Relaxed surfaces of Zn3Li4S5 (P-4m2)

Miller indices refer to the conventional cell with roughly a = 3.9 Å, c = 27.3 Å. A slab's termination, or an adsorbate's site, needn't be the most stable one. Unless it was free, the lattice is the bulk crystal's, which may come from another functional.

A (1 1 10) slab (48 Li, 60 S and 36 Zn atoms), relaxed in r2SCAN:
144
Lattice="5.519 0 0 0 38.8282 0 0 0 24.2059" pbc="T T F"
S 5.297 7.565 7.05
S 5.406 11.608 7.001
Li 4.192 13.638 7.041
Li 1.464 17.482 6.953
Li 3.933 5.597 7.142
Li 1.09 9.563 7.079
Li 4.102 9.615 7.097
Li 1.177 13.614 7.122
S 5.509 15.644 7.056
S 0.341 19.58 7.122
S 5.126 3.55 7.175
Li 0.956 5.525 7.195
S 0.204 23.337 7.218
S 0.169 27.107 7.286
S 0.134 30.884 7.344
S 0.001 38.412 7.258
S 0.077 34.655 7.37
Li 4.481 17.77 7.469
Zn 4.406 1.471 7.717
Zn 4.697 21.406 7.75
Zn 4.625 25.2 7.829
Zn 4.591 28.977 7.885
Zn 4.541 32.75 7.928
Zn 4.462 36.53 7.894
Li 1.128 3.509 9.011
Li 1.146 7.626 9.041
Li 3.942 7.603 9.041
S 2.593 9.616 8.98
Li 1.248 11.612 8.981
Li 4.042 11.63 8.997
S 2.697 13.621 8.972
Li 4.144 15.531 8.989
S 2.489 5.618 9.059
Li 1.355 15.691 9.085
S 2.833 17.566 9.094
Zn 1.492 19.491 9.131
Zn 1.522 23.268 9.121
S 2.591 1.593 9.177
Li 3.887 3.711 9.195
S 2.915 21.378 9.199
Zn 1.482 27.067 9.192
Zn 1.305 38.438 9.183
S 2.869 25.178 9.28
S 2.841 28.968 9.345
Zn 1.447 30.855 9.252
Zn 1.384 34.642 9.283
S 2.795 32.761 9.391
S 2.72 36.559 9.356
Li 1.21 9.65 11.046
Li 3.963 9.649 11.025
S 5.395 11.653 11.026
Li 1.321 13.575 10.959
S 5.513 15.624 11.039
S 0.083 19.457 11.031
Li 3.994 1.569 11.119
Li 1.163 5.632 11.091
Li 3.925 5.665 11.119
S 5.313 7.651 11.088
Li 4.077 13.717 11.101
Zn 4.183 17.58 11.071
Zn 4.246 21.37 11.134
S 0.128 23.253 11.07
S 0.118 27.047 11.145
Li 1.247 1.705 11.227
S 5.329 3.636 11.152
Zn 4.258 25.145 11.19
S 0.09 30.837 11.207
S 0.036 34.633 11.245
S 5.441 38.48 11.179
Zn 4.24 28.934 11.251
Zn 4.201 32.725 11.293
Zn 4.126 36.504 11.253
Zn 1.442 19.437 12.913
Li 4.006 11.628 12.979
S 2.682 13.682 13.027
Zn 1.366 15.657 12.952
S 2.796 17.528 12.96
S 2.85 21.324 12.999
Zn 1.48 23.228 12.955
Zn 1.499 27.016 13.016
S 2.554 5.683 13.117
Li 1.166 7.669 13.087
Li 3.923 7.702 13.115
S 2.57 9.697 13.054
Li 1.235 11.765 13.087
S 2.877 25.114 13.061
S 2.887 28.909 13.136
Zn 1.486 30.792 13.072
Zn 1.423 34.582 13.135
Li 1.318 38.445 13.105
S 2.635 1.68 13.18
Li 1.204 3.684 13.181
Li 3.97 3.684 13.16
S 2.842 32.705 13.174
S 2.754 36.538 13.167
Li 4.081 38.587 13.247
S 0.036 19.401 14.815
S 5.479 15.603 14.85
Zn 4.144 17.519 14.923
S 0.081 23.194 14.861
S 0.11 26.984 14.925
Li 1.127 9.622 15.011
S 5.35 11.74 15.029
Zn 4.065 13.724 15.022
Zn 4.206 21.306 14.954
Zn 4.241 25.094 15.014
S 0.156 30.784 15.007
S 5.249 7.715 15.147
Zn 4.281 28.894 15.085
Zn 4.251 32.67 15.075
S 0.074 34.596 15.112
Li 4.115 36.47 15.121
Li 1.283 1.703 15.209
Li 4.007 1.722 15.225
S 5.352 3.718 15.226
Li 1.183 5.73 15.165
Li 3.906 5.708 15.164
Li 3.887 9.825 15.195
Li 1.385 36.63 15.217
S 5.456 38.54 15.234
Zn 1.702 15.632 16.312
Zn 1.782 19.412 16.278
Zn 1.832 23.185 16.321
Zn 1.865 26.962 16.377
Zn 1.647 11.863 16.489
Zn 1.937 30.755 16.456
Li 1.722 34.392 16.737
S 2.836 17.507 16.836
S 2.761 13.749 16.948
S 2.894 21.278 16.862
S 2.929 25.054 16.919
Li 3.715 7.809 17.011
S 2.366 9.783 17.031
S 2.964 28.825 16.987
Li 1.342 3.718 17.108
Li 3.849 3.77 17.127
Li 1.174 7.737 17.063
S 3.101 32.582 17.084
Li 3.936 38.547 17.084
S 2.646 1.726 17.204
S 2.537 5.769 17.156
S 2.75 36.517 17.15
Li 1.432 38.524 17.165
Li 4.223 34.68 17.253

A (100) slab (24 Li, 30 S and 18 Zn atoms), relaxed in r2SCAN with the first 24 atoms held:
72
Lattice="3.9025 0 0 0 27.3158 0 0 0 23.8162" pbc="T T F"
S 0 0 10.932
Zn 1.951 1.308 10.932
S 0 5.229 10.932
Zn 1.951 6.527 10.932
Li 1.951 9.401 10.932
S 0 10.772 10.932
Li 1.951 12.229 10.932
Li 1.951 15.115 10.932
S 0 16.544 10.932
Li 1.951 18.064 10.932
S 0 22.087 10.932
Zn 1.951 23.393 10.932
S 1.951 2.615 12.884
Zn 0 3.923 12.884
S 1.951 7.901 12.884
Li 0 9.251 12.884
Li 0 12.201 12.884
S 1.951 13.658 12.884
Li 0 15.086 12.884
Li 0 17.914 12.884
S 1.951 19.415 12.884
Zn 0 20.789 12.884
S 1.951 24.701 12.884
Zn 0 26.008 12.884
Li 1.951 18.021 6.831
Li 1.951 9.403 6.907
S 0 16.6 6.92
S 0 5.146 7.005
S 0 10.722 6.957
Li 1.951 12.034 6.984
Li 1.951 15.32 6.966
S 0 22.021 6.982
S 0 27.226 6.966
Zn 1.951 0.934 7.497
Zn 1.951 23.028 7.516
Zn 1.951 6.118 7.64
S 1.951 13.667 8.839
Li 0 9.313 8.922
Li 0 12.17 8.899
Li 0 15.097 8.852
Li 0 17.864 8.886
S 1.951 19.389 8.908
Zn 0 20.756 8.939
S 1.951 2.623 9.02
Zn 0 3.931 8.984
S 1.951 7.944 8.979
S 1.951 24.728 9.038
Zn 0 26.038 8.952
S 0 0.031 14.783
S 0 5.242 14.756
S 0 22.144 14.787
Zn 1.951 1.374 14.88
Zn 1.951 6.577 14.91
S 0 10.809 14.914
Li 1.951 12.203 14.899
Li 1.951 15.047 14.932
Li 1.951 18.074 14.922
Zn 1.951 23.5 14.875
Li 1.951 9.379 14.95
S 0 16.61 15.04
Zn 0 3.596 16.3
Zn 0 20.564 16.345
Zn 0 25.696 16.329
S 1.951 7.847 16.739
Li 0 8.882 16.762
Li 0 12.235 16.842
Li 0 14.847 16.832
S 1.951 2.546 16.853
S 1.951 13.641 16.875
S 1.951 24.644 16.868
Li 0 17.942 17.001
S 1.951 19.487 17.013

A (201) slab (48 Li, 60 S and 36 Zn atoms), relaxed in r2SCAN with the first 52 atoms held:
144
Lattice="3.9025 0 0 0 54.7709 0 0 0 25.7357" pbc="T T F"
S 1.951 40.731 10.819
Li 1.951 14.798 10.923
Li 0 42.155 10.921
S 0 16.224 11.024
Li 1.951 17.74 11.133
Li 0 44.976 11.122
S 1.951 46.473 11.229
Zn 0 47.844 11.327
S 0 21.752 11.419
Zn 1.951 23.055 11.512
S 1.951 51.745 11.606
Zn 0 53.05 11.699
S 0 26.968 11.792
Zn 1.951 28.273 11.885
S 1.951 2.192 11.978
Zn 0 3.496 12.071
S 0 32.184 12.165
Zn 1.951 33.478 12.257
S 1.951 7.464 12.355
Li 0 8.811 12.451
Li 1.951 36.346 12.462
S 0 37.713 12.559
Li 0 11.753 12.661
Li 1.951 39.167 12.663
S 1.951 13.206 12.765
Li 0 14.631 12.867
Li 1.951 42.045 12.869
S 0 43.47 12.971
Li 0 17.452 13.068
Li 1.951 44.987 13.079
S 1.951 18.948 13.175
Zn 0 20.319 13.273
S 0 48.999 13.366
Zn 1.951 50.302 13.459
S 1.951 24.221 13.552
Zn 0 25.525 13.645
S 0 54.215 13.738
Zn 1.951 0.748 13.831
S 1.951 29.438 13.925
Zn 0 30.742 14.018
S 0 4.66 14.111
Zn 1.951 5.954 14.203
S 1.951 34.711 14.301
Li 1.951 8.821 14.408
Li 0 36.057 14.397
S 0 10.188 14.506
Li 1.951 11.642 14.61
Li 0 38.999 14.608
S 1.951 40.453 14.711
Li 1.951 14.52 14.815
Li 0 41.877 14.813
S 0 15.946 14.917
Li 1.951 15.182 6.946
S 0 16.533 7.008
Li 1.951 17.921 7.025
Li 0 45.14 7.017
S 1.951 46.748 7.113
S 0 21.972 7.475
S 1.951 51.966 7.634
S 0 27.159 7.829
Zn 0 47.781 7.862
S 1.951 2.408 8.017
Zn 1.951 22.931 8.08
S 0 32.377 8.238
Zn 0 52.976 8.248
Zn 1.951 28.14 8.431
S 1.951 7.706 8.51
Li 1.951 36.639 8.474
Zn 0 3.418 8.644
Li 0 8.759 8.55
S 0 37.99 8.612
Li 0 12.204 8.755
S 1.951 13.545 8.781
Li 1.951 39.242 8.808
Li 0 14.963 8.854
Zn 1.951 33.299 8.939
S 0 43.8 8.952
Li 0 17.669 9.055
Li 1.951 42.453 9.082
Li 1.951 45.303 9.126
S 1.951 19.199 9.2
Zn 0 20.551 9.325
S 0 49.298 9.496
Zn 1.951 50.668 9.532
S 1.951 24.523 9.72
Zn 0 25.832 9.727
Zn 1.951 1.097 9.9
S 0 54.52 9.901
S 1.951 29.719 10.07
Zn 0 31.025 10.134
Zn 1.951 6.3 10.235
S 0 4.951 10.3
Li 1.951 9.12 10.392
S 1.951 35.039 10.392
S 0 10.542 10.529
Li 0 36.39 10.472
Li 1.951 11.94 10.631
Li 0 39.215 10.698
Li 1.951 17.442 15.02
Li 0 44.625 15.116
S 1.951 46.146 15.199
S 0 21.523 15.281
Zn 0 47.515 15.26
S 1.951 51.498 15.444
Zn 1.951 22.882 15.455
S 0 26.726 15.633
Zn 0 52.799 15.622
S 1.951 1.924 15.831
Zn 1.951 28.063 15.83
Zn 0 3.228 15.962
S 0 31.931 15.974
Zn 1.951 33.26 16.241
S 1.951 7.235 16.264
Li 0 8.583 16.417
Li 1.951 36.078 16.488
S 0 37.481 16.534
Li 0 11.367 16.611
Li 0 14.085 16.617
S 1.951 12.922 16.735
Zn 0 19.784 16.654
Li 1.951 38.9 16.659
Zn 1.951 49.69 16.836
Li 1.951 41.707 16.854
Li 0 17.105 17.032
S 0 43.191 16.962
Zn 0 24.972 17.058
Li 1.951 44.546 17.129
Zn 1.951 0.131 17.231
S 1.951 18.623 17.218
S 0 48.649 17.297
Zn 0 30.183 17.401
Zn 1.951 5.316 17.466
S 1.951 23.882 17.522
S 0 53.843 17.688
S 1.951 29.092 17.878
S 0 4.296 18.025
S 1.951 34.398 18.145
Li 0 35.459 18.242
Li 1.951 8.591 18.428
S 0 9.904 18.481
Li 1.951 11.264 18.58
Li 0 38.874 18.566
S 1.951 40.208 18.703
Li 0 41.539 18.8

A (101) slab (24 Li, 30 S and 18 Zn atoms), relaxed in r2SCAN with the first 24 atoms held:
72
Lattice="3.9025 0 0 0 27.5932 0 0 0 25.2498" pbc="T T F"
Li 0 16.906 10.893
S 0 4.073 11.031
S 1.951 18.391 11.105
Zn 1.951 5.357 11.214
Zn 0 19.752 11.3
Li 1.951 8.203 11.621
S 0 9.56 11.815
S 1.951 23.624 11.853
Li 1.951 11.003 12.021
Zn 0 24.919 12.038
Li 1.951 13.859 12.429
S 1.951 1.209 12.593
S 0 15.274 12.631
Zn 0 2.504 12.778
Li 1.951 16.779 12.846
S 1.951 6.442 13.34
S 0 20.761 13.415
Li 0 7.779 13.531
Zn 1.951 22.054 13.6
Li 0 10.699 13.949
S 1.951 12.141 14.155
S 0 25.937 14.155
Zn 1.951 27.232 14.339
Li 0 13.555 14.357
Li 0 17.426 6.789
S 1.951 19.022 6.999
S 0 4.539 7.181
Li 1.951 8.69 7.65
Zn 0 19.987 7.826
S 0 10.054 7.859
S 1.951 24.151 7.912
Zn 1.951 5.341 7.953
Li 1.951 11.306 8.061
Li 1.951 14.607 8.588
S 0 15.96 8.62
Zn 0 25.127 8.604
S 1.951 1.654 8.656
Zn 0 2.884 8.877
Li 1.951 17.425 8.904
S 1.951 7.041 9.508
Li 0 8.356 9.628
S 0 21.348 9.592
Zn 1.951 22.716 9.692
Li 0 11.184 9.983
S 1.951 12.751 10.103
Zn 1.951 0.291 10.414
S 0 26.513 10.385
Li 0 14.091 10.451
S 0 3.602 14.81
Li 0 16.273 14.847
S 1.951 17.786 15.046
Zn 1.951 4.952 15.151
Zn 0 19.146 15.187
Li 1.951 7.67 15.628
S 1.951 23.1 15.677
S 0 9.048 15.788
Zn 0 24.372 15.91
Li 1.951 10.464 15.998
Zn 0 1.857 16.125
Li 1.951 13.25 16.38
S 1.951 0.705 16.52
S 0 14.717 16.594
Li 1.951 16.058 16.853
Zn 1.951 21.186 16.928
S 1.951 5.848 17.178
Li 0 6.927 17.339
S 0 20.124 17.313
Zn 1.951 26.333 17.7
Li 0 10.311 17.902
S 1.951 11.628 18.124
S 0 25.275 18.065
Li 0 12.951 18.314
